Relaxed structures from a DFT study of S substituting for Si at the Σ5 (310)[001] symmetric tilt grain boundary in fluorite NiSi2

They can include metastable forms and reference structures, such as a clean host or a free molecule. Learned potentials proposed many of the starting structures, and made any amorphous part.

A slab (Ni56SSi111), relaxed in r2SCAN with the first 26 atoms held:
168
Lattice="5.3861 8.5162 0 -5.3861 8.5162 0 0 0 37.64" pbc="T T F"
Ni -0.23 6.217 18.13
Ni -0.23 14.733 18.13
Si -4.056 10.479 18.212
Si 1.33 10.479 18.212
Si -1.439 10.577 18.234
Si 3.947 10.577 18.234
Si -1.525 4.531 19.101
Si -1.525 13.046 19.101
Si 1.354 4.805 19.171
Ni -2.628 8.946 19.198
Ni 2.758 8.946 19.198
Si 1.354 13.321 19.171
Ni -4.043 7.02 19.839
Si -1.496 6.996 19.829
Ni 1.343 7.019 19.839
Si 3.89 6.996 19.829
Si 0.082 2.97 19.974
Si 0.082 11.487 19.974
Ni -2.606 5.163 21.07
Ni 2.78 5.162 21.07
Si -3.947 8.991 21.174
Si 1.439 8.991 21.174
Si -1.452 9.127 21.224
Si 3.934 9.127 21.224
Ni 0.034 2.175 22.011
Ni 0.034 10.691 22.011
S 0.386 2.126 6.287
Si 2.501 12.756 6.512
Si 2.141 3.684 6.642
Si 1.184 10.962 7.237
Si -0.878 3.369 7.605
Si -1.133 11.588 7.601
Si 0.755 13.407 7.992
Ni -0.092 1.018 8.201
Si 0.849 4.899 8.183
Ni -0.127 9.485 8.217
Si 1.341 7.834 8.881
Si -4.013 7.923 8.929
Si -1.586 7.859 8.939
Si 3.802 7.91 8.876
Ni 2.532 12.011 8.931
Ni -2.822 12.056 9.085
Ni -0.057 14.748 9.699
Ni -0.084 6.227 9.803
Si -4.15 10.376 9.813
Si -1.492 10.353 9.816
Si 1.229 10.369 9.808
Si 3.932 10.38 9.763
Si -1.499 4.512 10.516
Si 1.22 12.988 10.547
Si 1.226 4.474 10.642
Si -1.454 13.061 10.566
Ni -2.799 8.751 10.834
Ni 2.565 8.764 10.765
Si -4.185 7.045 11.425
Si -1.445 7.033 11.45
Si 3.948 7.041 11.37
Ni -0.147 2.786 11.515
Si 1.206 7.064 11.469
Ni -0.103 11.304 11.501
Ni -2.833 5.355 12.302
Ni 2.578 5.396 12.341
Si -4.188 9.623 12.369
Si -1.451 9.642 12.383
Si 1.216 9.611 12.375
Si 3.912 9.627 12.359
Si -1.493 3.665 13.132
Si 1.227 3.677 13.147
Si -1.478 12.189 13.12
Ni -0.143 7.917 13.204
Si 1.235 12.174 13.152
Ni -0.153 16.417 13.159
Si -1.512 6.238 14.007
Si 1.229 6.248 14.018
Si 3.885 6.248 14.035
Ni -2.821 10.515 14.05
Si 1.215 14.75 13.991
Ni 2.571 10.494 14.06
Ni -0.136 4.54 14.799
Ni -0.134 13.042 14.801
Si -4.184 8.798 14.853
Si -1.48 8.801 14.887
Si 1.209 8.796 14.884
Si 3.918 8.787 14.876
Si -1.452 2.858 15.698
Si 1.206 2.866 15.704
Ni -2.872 7.128 15.717
Ni 2.527 7.133 15.745
Si -1.459 11.372 15.702
Si 1.207 11.374 15.703
Ni -0.095 1.147 16.542
Si -1.502 5.409 16.482
Si 1.181 5.404 16.521
Si -1.497 13.92 16.485
Si 1.18 13.919 16.518
Ni -0.103 9.666 16.552
Ni -2.832 12.256 17.337
Ni 2.556 12.254 17.333
Si -1.479 7.989 17.387
Si 3.915 7.997 17.396
Si -4.137 7.938 17.599
Si 1.25 7.94 17.602
Si -4.002 6.658 22.083
Si 1.384 6.657 22.082
Si -1.303 6.676 22.176
Si 4.083 6.675 22.176
Si -1.335 3.993 22.71
Si 1.429 3.998 22.71
Si -1.335 12.509 22.71
Si 1.429 12.514 22.71
Ni -2.646 8.309 23.074
Ni 2.741 8.308 23.074
Ni 0.05 5.705 23.704
Si -4.003 10.022 23.746
Si 1.384 10.022 23.746
Ni 0.05 14.221 23.704
Si -1.296 10.026 23.768
Si 4.09 10.026 23.768
Si -4.014 7.402 24.641
Si 1.373 7.402 24.641
Ni -2.651 11.722 24.561
Ni 2.735 11.721 24.561
Si -1.278 7.415 24.668
Si 4.108 7.415 24.669
Ni 0.054 0.625 25.443
Si -1.29 4.854 25.392
Si 1.382 4.852 25.398
Ni 0.054 9.141 25.443
Si -1.29 13.37 25.393
Si 1.382 13.368 25.398
Si -1.313 2.316 26.28
Si 1.408 2.317 26.28
Ni -2.649 6.518 26.29
Ni 2.737 6.518 26.29
Si -1.313 10.832 26.28
Si 1.408 10.833 26.28
Ni 0.044 3.991 27.087
Si -3.962 8.267 27.103
Si -1.329 8.267 27.104
Si 1.424 8.267 27.103
Si 4.057 8.267 27.104
Ni 0.045 12.507 27.087
Ni -2.642 9.943 27.924
Ni 2.743 9.944 27.924
Si -1.293 5.672 27.983
Si 1.383 5.671 27.983
Si -1.293 14.188 27.983
Si 1.383 14.187 27.983
Ni 0.045 7.412 28.638
Ni 0.045 15.928 28.638
Si -1.333 3.158 28.884
Si 1.426 3.155 28.878
Si -1.333 11.674 28.884
Si 1.426 11.671 28.878
Ni -2.649 4.893 29.619
Ni 2.737 4.892 29.619
Si -3.996 9.035 29.715
Si -1.296 9.037 29.721
Si 1.39 9.035 29.715
Si 4.09 9.037 29.721
Ni 0.049 2.184 30.316
Ni 0.049 10.7 30.316
Si -1.156 6.49 30.468
Si 1.248 6.488 30.469
Si -1.157 15.006 30.468
Si 1.246 15.004 30.469
Ni -2.648 7.998 31.14
Ni 2.738 8 31.14

A slab (Ni56SSi111), relaxed in r2SCAN with the first 26 atoms held:
168
Lattice="5.3861 8.5162 0 -5.3861 8.5162 0 0 0 37.64" pbc="T T F"
Ni -0.23 6.217 18.13
Ni -0.23 14.733 18.13
Si -4.056 10.479 18.212
Si 1.33 10.479 18.212
Si -1.439 10.577 18.234
Si 3.947 10.577 18.234
Si -1.525 4.531 19.101
Si -1.525 13.046 19.101
Si 1.354 4.805 19.171
Ni -2.628 8.946 19.198
Ni 2.758 8.946 19.198
Si 1.354 13.321 19.171
Ni -4.043 7.02 19.839
Si -1.496 6.996 19.829
Ni 1.343 7.019 19.839
Si 3.89 6.996 19.829
Si 0.082 2.97 19.974
Si 0.082 11.487 19.974
Ni -2.606 5.163 21.07
Ni 2.78 5.162 21.07
Si -3.947 8.991 21.174
Si 1.439 8.991 21.174
Si -1.452 9.127 21.224
Si 3.934 9.127 21.224
Ni 0.034 2.175 22.011
Ni 0.034 10.691 22.011
Si 2.553 4.21 6.508
Si 2.553 12.725 6.507
Si 1.258 2.432 7.278
Si 1.257 10.947 7.277
Si -0.976 3.221 7.651
Si -0.976 11.737 7.651
Si 0.848 4.915 8.06
Si 0.849 13.43 8.06
Ni -0.116 0.996 8.221
Ni -0.116 9.511 8.221
Si -4.035 7.879 8.912
Si -1.6 7.871 8.908
Si 1.352 7.879 8.912
Si 3.787 7.871 8.909
Ni -2.834 12.039 9.004
Ni 2.552 12.038 9.004
Ni -0.076 6.22 9.739
Ni -0.076 14.735 9.739
Si -4.158 10.374 9.834
Si -1.479 10.366 9.805
Si 1.228 10.374 9.834
Si 3.907 10.366 9.806
Si -1.468 4.525 10.548
Si -1.468 13.041 10.548
Si 1.224 4.483 10.595
Si 1.224 12.999 10.595
Ni -2.825 8.769 10.792
Ni 2.562 8.769 10.792
Si -1.45 7.043 11.401
Si 3.936 7.043 11.401
Si -4.189 7.051 11.441
Si 1.198 7.051 11.441
Ni -0.123 2.787 11.505
Ni -0.123 11.303 11.505
Ni -2.821 5.379 12.317
Ni 2.566 5.379 12.317
Si -4.181 9.618 12.387
Si -1.468 9.633 12.374
Si 1.205 9.617 12.387
Si 3.918 9.634 12.375
Si -1.485 3.672 13.129
Si 1.233 3.669 13.15
Si -1.485 12.188 13.128
Si 1.233 12.185 13.149
Ni -0.152 7.904 13.174
Ni -0.152 16.42 13.174
Si -1.509 6.242 14.02
Si 1.221 6.242 14.004
Si 3.877 6.242 14.02
Si 1.221 14.758 14.004
Ni -2.816 10.506 14.058
Ni 2.57 10.507 14.057
Ni -0.133 4.533 14.8
Ni -0.133 13.049 14.799
Si -4.183 8.796 14.866
Si -1.474 8.793 14.881
Si 1.204 8.795 14.866
Si 3.912 8.793 14.881
Si -1.455 2.858 15.702
Si 1.208 2.863 15.707
Ni -2.866 7.132 15.728
Ni 2.52 7.132 15.728
Si -1.455 11.374 15.702
Si 1.208 11.379 15.707
Ni -0.098 1.148 16.544
Si -1.5 5.408 16.483
Si 1.181 5.404 16.519
Ni -0.098 9.663 16.545
Si -1.499 13.924 16.482
Si 1.18 13.921 16.518
Ni -2.83 12.258 17.336
Ni 2.555 12.258 17.336
Si -1.476 7.993 17.391
Si 3.91 7.992 17.391
Si -4.136 7.939 17.601
Si 1.25 7.938 17.601
Si -4 6.66 22.084
Si 1.386 6.659 22.083
Si -1.309 6.681 22.177
Si 4.089 6.673 22.18
Si -1.336 3.994 22.704
Si 1.428 3.998 22.713
Si -1.328 12.515 22.713
Si 1.43 12.517 22.703
Ni -2.65 8.312 23.077
Ni 2.746 8.313 23.066
Ni 0.045 5.705 23.695
Si 1.382 10.023 23.742
Ni 0.065 14.222 23.712
Si -3.998 10.034 23.752
Si -1.301 10.031 23.773
Si 4.09 10.029 23.774
Si 1.368 7.409 24.623
Ni -2.649 11.739 24.567
Ni 2.728 11.729 24.555
Si -4.007 7.41 24.66
Si -1.283 7.415 24.675
Si 4.123 7.431 24.664
Si -1.295 4.866 25.381
Si 1.389 4.877 25.397
Ni 0.047 9.135 25.436
Si -1.289 13.385 25.398
Si 1.384 13.373 25.42
Ni 0.064 0.635 25.454
Si -1.303 2.342 26.269
Si 1.405 2.329 26.297
Ni -2.636 6.53 26.324
Ni 2.745 6.56 26.264
Si -1.321 10.823 26.278
Si 1.39 10.848 26.263
Ni 0.044 4.023 27.06
Si -1.295 8.267 27.15
Si 1.439 8.319 27.086
Si 4.044 8.317 27.119
Ni 0.025 12.493 27.112
Si -3.996 8.248 27.15
Ni -2.645 9.932 27.92
Ni 2.74 10.047 27.916
Si -1.236 5.698 28.001
Si 1.414 5.698 27.966
Si -1.379 14.125 27.975
Si 1.377 14.187 27.987
Ni -0.036 15.849 28.636
Ni 0.128 7.427 28.677
Si 1.334 3.06 28.887
Si -1.338 3.264 28.898
Si -1.417 11.672 28.897
Si 1.447 11.765 28.936
Si 1.348 9.161 29.615
Ni 2.618 4.812 29.664
Ni -2.617 5.037 29.703
Si -3.941 8.896 29.744
Si -1.311 9.04 29.749
Si 3.796 8.776 29.815
Ni -0.117 1.915 30.157
Ni 0.009 10.778 30.307
Ni 2.029 7.188 30.406
Si -1.261 14.9 30.43
Si -0.702 6.299 30.484
Si 1.062 14.898 30.501
Ni -2.497 7.493 30.846
S 1.02 5.477 31.421

A slab (Ni56SSi111), relaxed in r2SCAN with the first 26 atoms held:
168
Lattice="5.3861 8.5162 0 -5.3861 8.5162 0 0 0 37.64" pbc="T T F"
Ni -0.23 6.217 18.13
Ni -0.23 14.733 18.13
Si -4.056 10.479 18.212
Si 1.33 10.479 18.212
Si -1.439 10.577 18.234
Si 3.947 10.577 18.234
Si -1.525 4.531 19.101
Si -1.525 13.046 19.101
Si 1.354 4.805 19.171
Ni -2.628 8.946 19.198
Ni 2.758 8.946 19.198
Si 1.354 13.321 19.171
Ni -4.043 7.02 19.839
Si -1.496 6.996 19.829
Ni 1.343 7.019 19.839
Si 3.89 6.996 19.829
Si 0.082 2.97 19.974
Si 0.082 11.487 19.974
Ni -2.606 5.163 21.07
Ni 2.78 5.162 21.07
Si -3.947 8.991 21.174
Si 1.439 8.991 21.174
Si -1.452 9.127 21.224
Si 3.934 9.127 21.224
Ni 0.034 2.175 22.011
Ni 0.034 10.691 22.011
Si 2.851 12.252 6.038
Si 2.304 4.127 6.401
Si 1.21 2.328 7.337
Si 1.215 11.463 7.464
Si -1.267 11.659 7.508
Si -1.067 2.94 7.59
S 0.051 13.417 7.601
Si 0.672 4.782 8.04
Ni -0.111 0.815 8.239
Ni -0.133 9.734 8.157
Si -3.969 7.797 8.938
Si 3.722 7.822 8.93
Si -1.544 7.944 8.871
Si 1.29 7.977 8.868
Ni -2.957 12.012 9.015
Ni 2.699 12.017 9.134
Ni -0.081 6.261 9.692
Ni -0.101 14.629 9.692
Si -4.194 10.304 9.845
Si 3.963 10.3 9.814
Si -1.511 10.407 9.803
Si 1.244 10.43 9.803
Si -1.526 13.004 10.549
Si 1.189 4.52 10.598
Si -1.428 4.574 10.617
Si 1.281 13.005 10.61
Ni -2.815 8.756 10.789
Ni 2.547 8.782 10.785
Si -4.198 7.008 11.398
Si -1.436 7.047 11.396
Si 3.941 7.014 11.364
Si 1.19 7.065 11.418
Ni -0.108 2.783 11.521
Ni -0.135 11.297 11.486
Ni 2.555 5.389 12.317
Ni -2.805 5.406 12.368
Si -4.165 9.615 12.391
Si -1.465 9.628 12.373
Si 1.202 9.625 12.387
Si 3.909 9.639 12.376
Si -1.482 3.674 13.14
Si -1.485 12.195 13.117
Si 1.23 12.199 13.123
Ni -0.152 16.416 13.14
Si 1.24 3.668 13.157
Ni -0.144 7.901 13.171
Si 1.224 6.245 14.007
Si 3.879 6.248 14.011
Si -1.503 6.256 14.045
Si 1.222 14.773 14.019
Ni -2.8 10.511 14.06
Ni 2.562 10.518 14.057
Ni -0.126 4.533 14.806
Ni -0.134 13.054 14.79
Si -4.181 8.795 14.853
Si -1.467 8.793 14.883
Si 1.208 8.8 14.863
Si 3.911 8.794 14.864
Si -1.458 2.863 15.702
Si 1.215 2.864 15.707
Ni -2.866 7.148 15.748
Ni 2.526 7.138 15.728
Si -1.447 11.377 15.704
Si 1.205 11.385 15.704
Ni -0.1 1.148 16.533
Si -1.502 5.41 16.484
Si 1.188 5.407 16.52
Ni -0.093 9.664 16.547
Si -1.499 13.926 16.479
Si 1.181 13.927 16.516
Ni -2.826 12.258 17.339
Ni 2.553 12.261 17.338
Si -1.472 7.999 17.398
Si 3.913 7.995 17.39
Si -4.137 7.942 17.606
Si 1.252 7.939 17.601
Si -4.003 6.656 22.082
Si 1.384 6.657 22.082
Si -1.302 6.674 22.176
Si 4.083 6.674 22.176
Si -1.336 3.991 22.71
Si 1.429 3.996 22.71
Si -1.336 12.507 22.71
Si 1.429 12.512 22.71
Ni -2.645 8.306 23.074
Ni 2.741 8.306 23.074
Ni 0.05 5.702 23.704
Si -4.003 10.02 23.745
Si 1.383 10.02 23.746
Ni 0.05 14.218 23.704
Si -1.295 10.024 23.768
Si 4.09 10.024 23.768
Si -4.013 7.399 24.64
Si 1.373 7.399 24.64
Ni -2.651 11.718 24.561
Ni 2.735 11.719 24.561
Si -1.278 7.412 24.668
Si 4.108 7.412 24.668
Ni 0.054 0.621 25.442
Si 1.382 4.848 25.398
Si -1.289 4.851 25.392
Ni 0.054 9.138 25.443
Si -1.289 13.366 25.392
Si 1.382 13.365 25.398
Si -1.313 2.312 26.279
Si 1.408 2.313 26.28
Ni -2.649 6.514 26.29
Ni 2.737 6.514 26.29
Si -1.313 10.828 26.28
Si 1.408 10.829 26.28
Ni 0.044 3.987 27.087
Si -3.963 8.263 27.103
Si -1.329 8.263 27.104
Si 1.423 8.263 27.103
Si 4.057 8.263 27.103
Ni 0.044 12.503 27.087
Ni -2.643 9.939 27.924
Ni 2.743 9.939 27.924
Si -1.293 5.667 27.983
Si 1.383 5.667 27.982
Si -1.293 14.183 27.982
Si 1.383 14.183 27.982
Ni 0.045 7.408 28.638
Ni 0.045 15.924 28.638
Si -1.333 3.153 28.884
Si 1.426 3.15 28.878
Si -1.333 11.669 28.884
Si 1.426 11.667 28.878
Ni -2.649 4.888 29.619
Ni 2.737 4.888 29.619
Si -3.997 9.03 29.714
Si -1.296 9.032 29.721
Si 1.389 9.03 29.714
Si 4.09 9.032 29.72
Ni 0.049 2.179 30.316
Ni 0.049 10.695 30.316
Si -1.156 6.485 30.467
Si 1.247 6.483 30.468
Si -1.157 15.002 30.467
Si 1.246 14.999 30.468
Ni -2.649 7.994 31.139
Ni 2.738 7.994 31.139

A slab (Ni56SSi111), relaxed in r2SCAN with the first 26 atoms held:
168
Lattice="5.3861 8.5162 0 -5.3861 8.5162 0 0 0 37.64" pbc="T T F"
Ni -0.23 6.217 18.13
Ni -0.23 14.733 18.13
Si -4.056 10.479 18.212
Si 1.33 10.479 18.212
Si -1.439 10.577 18.234
Si 3.947 10.577 18.234
Si -1.525 4.531 19.101
Si -1.525 13.046 19.101
Si 1.354 4.805 19.171
Ni -2.628 8.946 19.198
Ni 2.758 8.946 19.198
Si 1.354 13.321 19.171
Ni -4.043 7.02 19.839
Si -1.496 6.996 19.829
Ni 1.343 7.019 19.839
Si 3.89 6.996 19.829
Si 0.082 2.97 19.974
Si 0.082 11.487 19.974
Ni -2.606 5.163 21.07
Ni 2.78 5.162 21.07
Si -3.947 8.991 21.174
Si 1.439 8.991 21.174
Si -1.452 9.127 21.224
Si 3.934 9.127 21.224
Ni 0.034 2.175 22.011
Ni 0.034 10.691 22.011
Si 2.606 12.594 6.418
Si 2.496 4.21 6.479
Si 1.265 2.398 7.276
Si 1.086 11.204 7.395
Si -1.225 11.387 7.506
Si -1.061 3.04 7.559
Si 0.749 4.8 8.033
Ni -0.099 0.931 8.223
Ni -0.159 9.455 8.237
Si -1.638 7.836 8.928
Si 1.367 7.888 8.929
Si -4.054 7.81 8.975
Si 3.79 7.857 8.969
Ni -2.865 12.025 9.004
Ni 2.568 12.033 9.035
Ni -0.084 6.206 9.708
Si -4.164 10.34 9.839
Si -1.494 10.364 9.821
Si 1.206 10.396 9.798
Si 3.914 10.366 9.788
Ni -0.138 14.756 9.862
Si -1.463 13.017 10.529
Si 1.201 13.019 10.54
Si -1.488 4.524 10.55
Si 1.215 4.483 10.587
Ni -2.819 8.758 10.805
Ni 2.546 8.796 10.797
Si -1.448 7.022 11.402
Si 1.197 7.046 11.417
Ni -0.119 2.775 11.496
Si -4.182 7.045 11.474
Si 3.894 7.06 11.456
Ni -0.14 11.284 11.502
Ni -2.818 5.379 12.337
Ni 2.547 5.37 12.317
Si -4.18 9.61 12.394
Si -1.461 9.619 12.384
Si 1.192 9.626 12.393
Si 3.911 9.637 12.376
Si -1.488 3.666 13.123
Si 1.229 3.656 13.147
Si -1.488 12.189 13.116
Si 1.223 12.19 13.116
Ni -0.143 7.884 13.17
Ni -0.158 16.427 13.194
Si -1.506 6.233 14.03
Si 1.215 6.229 14.011
Si 3.872 6.236 14.018
Si 1.222 14.759 14.016
Ni -2.809 10.502 14.059
Ni 2.564 10.51 14.061
Ni -0.134 4.516 14.801
Ni -0.136 13.047 14.791
Si -4.182 8.794 14.878
Si -1.468 8.786 14.879
Si 1.204 8.792 14.862
Si 3.905 8.798 14.889
Si -1.461 2.853 15.706
Si 1.213 2.857 15.706
Ni -2.861 7.134 15.737
Ni 2.521 7.128 15.727
Si -1.454 11.374 15.702
Si 1.206 11.384 15.701
Si -1.499 5.404 16.482
Si 1.18 5.401 16.518
Ni -0.096 9.664 16.542
Si -1.497 13.92 16.48
Si 1.179 13.919 16.517
Ni -0.099 1.149 16.551
Ni -2.829 12.256 17.337
Ni 2.552 12.258 17.338
Si -1.474 7.995 17.395
Si 3.91 7.992 17.392
Si -4.136 7.939 17.603
Si 1.249 7.938 17.6
Si -4.002 6.657 22.081
Si 1.383 6.657 22.082
Si -1.302 6.675 22.177
Si 4.083 6.674 22.176
Si -1.336 3.991 22.706
Si 1.43 3.997 22.707
Si -1.335 12.506 22.704
Si 1.43 12.512 22.703
Ni -2.647 8.305 23.075
Ni 2.743 8.305 23.075
Ni 0.05 5.707 23.712
Si -4.006 10.013 23.749
Si 1.378 10.013 23.744
Ni 0.051 14.219 23.7
Si -1.29 10.017 23.768
Si 4.095 10.017 23.771
Ni -2.647 11.715 24.549
Ni 2.731 11.715 24.548
Si -4.014 7.397 24.644
Si 1.382 7.398 24.645
Si -1.287 7.411 24.672
Si 4.11 7.411 24.672
Si -1.302 4.852 25.386
Si 1.395 4.851 25.391
Si -1.286 13.36 25.38
Si 1.381 13.359 25.385
Ni 0.055 0.607 25.459
Ni 0.055 9.125 25.453
Si -1.311 2.31 26.26
Si 1.407 2.309 26.261
Ni -2.668 6.512 26.304
Ni 2.758 6.511 26.303
Si -1.319 10.822 26.271
Si 1.414 10.823 26.271
Ni 0.044 3.988 27.054
Si -3.992 8.245 27.143
Si 4.088 8.244 27.142
Si -1.338 8.26 27.105
Si 1.437 8.26 27.102
Ni 0.045 12.494 27.072
Ni -2.661 9.933 27.911
Ni 2.764 9.934 27.909
Si -1.263 5.685 27.958
Si 1.355 5.682 27.957
Si -1.282 14.156 27.995
Si 1.371 14.158 27.993
Ni 0.048 7.425 28.654
Si -1.309 3.146 28.849
Si 1.403 3.144 28.843
Ni 0.044 15.89 28.757
Si -1.359 11.679 28.869
Si 1.453 11.675 28.861
Ni -2.584 4.888 29.575
Ni 2.673 4.887 29.577
Si -3.985 9.081 29.74
Si -1.267 9.092 29.67
Si 1.367 9.092 29.665
Si 4.077 9.085 29.75
Ni 0.05 2.21 30.326
Ni 0.05 10.754 30.306
Si -3.937 6.555 30.433
Si 4.026 6.552 30.435
Si -1.174 6.504 30.504
Si 1.268 6.499 30.511
Ni -2.554 8.141 31.157
Ni 2.644 8.14 31.159
S 0.047 14.375 31.93

A slab (Ni56SSi111), relaxed in r2SCAN with the first 26 atoms held:
168
Lattice="5.3861 8.5162 0 -5.3861 8.5162 0 0 0 37.64" pbc="T T F"
Ni -0.23 6.217 18.13
Ni -0.23 14.733 18.13
Si -4.056 10.479 18.212
Si 1.33 10.479 18.212
Si -1.439 10.577 18.234
Si 3.947 10.577 18.234
Si -1.525 4.531 19.101
Si -1.525 13.046 19.101
Si 1.354 4.805 19.171
Ni -2.628 8.946 19.198
Ni 2.758 8.946 19.198
Si 1.354 13.321 19.171
Ni -4.043 7.02 19.839
Si -1.496 6.996 19.829
Ni 1.343 7.019 19.839
Si 3.89 6.996 19.829
Si 0.082 2.97 19.974
Si 0.082 11.487 19.974
Ni -2.606 5.163 21.07
Ni 2.78 5.162 21.07
Si -3.947 8.991 21.174
Si 1.439 8.991 21.174
Si -1.452 9.127 21.224
Si 3.934 9.127 21.224
Ni 0.034 2.175 22.011
Ni 0.034 10.691 22.011
Si 2.442 12.673 6.479
S 0.277 4.78 6.657
Si -0.997 3.078 7.378
Si -1.518 11.179 7.387
Si 0.852 11.338 7.447
Si -1.369 13.612 8.001
Si 1.43 14.036 8.149
Ni -0.143 1.11 8.218
Si 1.527 5.432 8.232
Ni -0.095 9.484 8.259
Si -4.013 7.955 8.746
Si 1.38 7.847 8.837
Si 3.856 7.967 8.867
Si -1.525 7.818 8.956
Ni 2.575 12.177 8.97
Ni -2.756 12.102 9.137
Ni -0.138 14.728 9.712
Si -1.484 10.337 9.824
Si -4.164 10.445 9.776
Si 1.271 10.439 9.794
Si 3.901 10.462 9.78
Ni -0.044 6.225 9.881
Si 1.181 4.448 10.629
Si -1.434 4.523 10.555
Si -1.401 13.03 10.637
Si 1.219 13.023 10.599
Ni -2.853 8.721 10.73
Ni 2.565 8.772 10.735
Si -4.208 7.047 11.436
Si 3.931 7.07 11.409
Ni -0.147 2.771 11.53
Si -1.46 7.047 11.462
Si 1.225 7.09 11.506
Ni -0.108 11.291 11.49
Ni -2.829 5.367 12.315
Ni 2.586 5.374 12.309
Si -4.184 9.604 12.345
Si -1.487 9.614 12.34
Si 1.217 9.608 12.366
Si 3.912 9.62 12.354
Si -1.489 3.669 13.144
Si 1.227 3.666 13.148
Si -1.474 12.175 13.142
Si 1.235 12.174 13.149
Ni -0.151 7.929 13.204
Ni -0.153 16.411 13.172
Si -1.511 6.243 14.016
Si 1.224 6.245 14.004
Si 3.89 6.234 14.028
Ni -2.816 10.496 14.032
Ni 2.573 10.49 14.048
Si 1.218 14.753 14.011
Ni -0.129 4.543 14.802
Ni -0.126 13.035 14.806
Si -4.185 8.794 14.854
Si -1.475 8.802 14.894
Si 1.205 8.801 14.883
Si 3.919 8.789 14.879
Si -1.452 2.857 15.695
Si 1.213 2.862 15.696
Ni -2.867 7.132 15.725
Ni 2.526 7.127 15.724
Si -1.46 11.361 15.701
Si 1.215 11.368 15.706
Ni -0.094 1.15 16.54
Si -1.498 5.408 16.483
Si 1.181 5.404 16.524
Si -1.495 13.919 16.484
Si 1.182 13.918 16.521
Ni -0.098 9.666 16.558
Ni -2.83 12.253 17.331
Ni 2.56 12.255 17.332
Si -1.478 7.991 17.391
Si 3.914 7.995 17.39
Si -4.136 7.94 17.602
Si 1.251 7.936 17.6
Si -4.003 6.657 22.083
Si 1.383 6.656 22.082
Si -1.303 6.675 22.176
Si 4.084 6.674 22.176
Si -1.335 3.992 22.71
Si 1.429 3.997 22.711
Si -1.335 12.508 22.71
Si 1.429 12.513 22.71
Ni -2.645 8.307 23.073
Ni 2.741 8.306 23.073
Ni 0.05 5.703 23.704
Si -4.003 10.021 23.745
Si 1.383 10.02 23.745
Ni 0.05 14.219 23.704
Si -1.296 10.025 23.768
Si 4.09 10.024 23.768
Si -4.013 7.4 24.64
Si 1.373 7.4 24.64
Ni -2.651 11.719 24.561
Ni 2.735 11.719 24.56
Si -1.278 7.413 24.668
Si 4.108 7.413 24.668
Ni 0.054 0.623 25.442
Si 1.382 4.85 25.397
Si -1.29 4.852 25.392
Ni 0.054 9.139 25.442
Si -1.289 13.368 25.392
Si 1.383 13.366 25.398
Si -1.313 2.314 26.279
Si 1.408 2.314 26.28
Ni -2.649 6.516 26.289
Ni 2.737 6.516 26.289
Si -1.313 10.83 26.279
Si 1.408 10.83 26.279
Ni 0.044 3.989 27.086
Si -3.962 8.265 27.103
Si -1.328 8.265 27.103
Si 1.424 8.265 27.103
Si 4.058 8.265 27.103
Ni 0.045 12.505 27.086
Ni -2.642 9.94 27.924
Ni 2.743 9.941 27.924
Si -1.293 5.669 27.982
Si 1.383 5.668 27.982
Si -1.293 14.185 27.982
Si 1.383 14.184 27.982
Ni 0.045 7.409 28.637
Ni 0.045 15.925 28.637
Si -1.333 3.155 28.884
Si 1.426 3.152 28.878
Si -1.333 11.671 28.884
Si 1.426 11.668 28.878
Ni -2.649 4.889 29.619
Ni 2.737 4.889 29.618
Si -3.996 9.032 29.714
Si -1.295 9.033 29.72
Si 1.39 9.032 29.714
Si 4.091 9.034 29.72
Ni 0.049 2.181 30.315
Ni 0.049 10.697 30.316
Si -1.156 6.487 30.467
Si 1.248 6.485 30.468
Si -1.157 15.003 30.467
Si 1.247 15.001 30.468
Ni -2.648 7.995 31.139
Ni 2.738 7.997 31.139
